Relaxed structures: P63/mmc Hf(0001) on Im-3m Ta(110)

5 cells of Hf(0001) on 6 of Ta(110), with [1-100] along [1-1-1]; the film is strained by +3.5% and +1.4% in the plane and −0.9% along its normal. The learned potential PET-MAD placed the film on the substrate, for up to three pairs of terminations. DFT then relaxed up to 6 Å on each side of the interface, with the rest of the substrate held and the rest of the film rigid, and the same atoms of each slab alone.

The interface (Hf25Ta30), relaxed in r2SCAN+rVV10:
55
Lattice="5.7054 0 0 -2.8527 8.0687 0 0 0 35.84" pbc="T T F"
Ta -0.95 2.687 7.116
Ta 1.902 2.687 7.116
Ta -1.901 5.377 7.116
Ta 0.951 5.377 7.116
Ta -2.852 8.066 7.116
Ta 0.001 8.066 7.116
Ta 0.951 1.344 9.321
Ta 3.804 1.344 9.321
Ta 0 4.034 9.321
Ta 2.853 4.034 9.321
Ta -0.951 6.723 9.321
Ta 1.902 6.723 9.321
Ta 0 0 11.686
Ta 2.853 0 11.686
Ta -0.951 2.69 11.686
Ta 1.902 2.69 11.686
Ta -1.902 5.379 11.686
Ta 0.951 5.379 11.686
Ta 3.828 1.327 14.013
Ta 0.972 1.352 14.02
Ta 0.012 4.021 13.986
Ta 2.867 4.038 14.002
Ta -0.954 6.738 14.009
Ta 1.9 6.731 13.998
Ta 0.846 5.355 16.207
Ta 2.824 0.008 16.31
Ta -0.763 2.657 16.348
Ta 2.121 2.781 16.27
Ta 3.732 5.394 16.327
Ta 2.831 8.044 16.397
Hf 4.17 0.805 18.801
Hf 1.242 2.186 18.83
Hf 4.197 3.948 18.843
Hf -1.424 7.104 18.801
Hf 1.436 5.592 18.859
Hf 2.363 0.706 21.302
Hf -0.496 2.326 21.324
Hf 2.344 3.93 21.262
Hf -0.485 5.55 21.309
Hf 2.363 7.182 21.274
Hf 4.236 0.71 23.747
Hf 1.383 2.324 23.747
Hf 4.236 3.938 23.747
Hf 1.383 5.551 23.747
Hf -1.469 7.165 23.747
Hf 2.37 0.707 26.289
Hf -0.483 2.321 26.289
Hf 2.37 3.934 26.289
Hf -0.483 5.548 26.289
Hf 2.37 7.162 26.289
Hf 4.25 0.707 28.675
Hf 1.397 2.321 28.675
Hf 4.25 3.934 28.675
Hf 1.397 5.548 28.675
Hf -1.456 7.162 28.675

The strained slab of P63/mmc Hf(0001) alone (Hf25), relaxed in r2SCAN+rVV10:
25
Lattice="5.7054 0 0 -2.8527 8.0687 0 0 0 23.04" pbc="T T F"
Hf 4.316 0.73 6.669
Hf 1.462 2.344 6.669
Hf -1.389 3.958 6.669
Hf 1.461 5.571 6.669
Hf -1.389 7.184 6.669
Hf 2.435 0.734 9.007
Hf -0.418 2.348 9.007
Hf 2.435 3.961 9.006
Hf -0.418 5.575 9.008
Hf 2.435 7.189 9.007
Hf 4.293 0.72 11.519
Hf 1.441 2.333 11.519
Hf 4.293 3.947 11.519
Hf 1.441 5.561 11.519
Hf -1.412 7.175 11.519
Hf 2.427 0.716 14.062
Hf -0.426 2.33 14.062
Hf 2.427 3.944 14.062
Hf -0.426 5.558 14.062
Hf 2.427 7.171 14.062
Hf 4.307 0.717 16.448
Hf 1.454 2.33 16.448
Hf 4.307 3.944 16.448
Hf 1.454 5.558 16.448
Hf -1.398 7.171 16.448
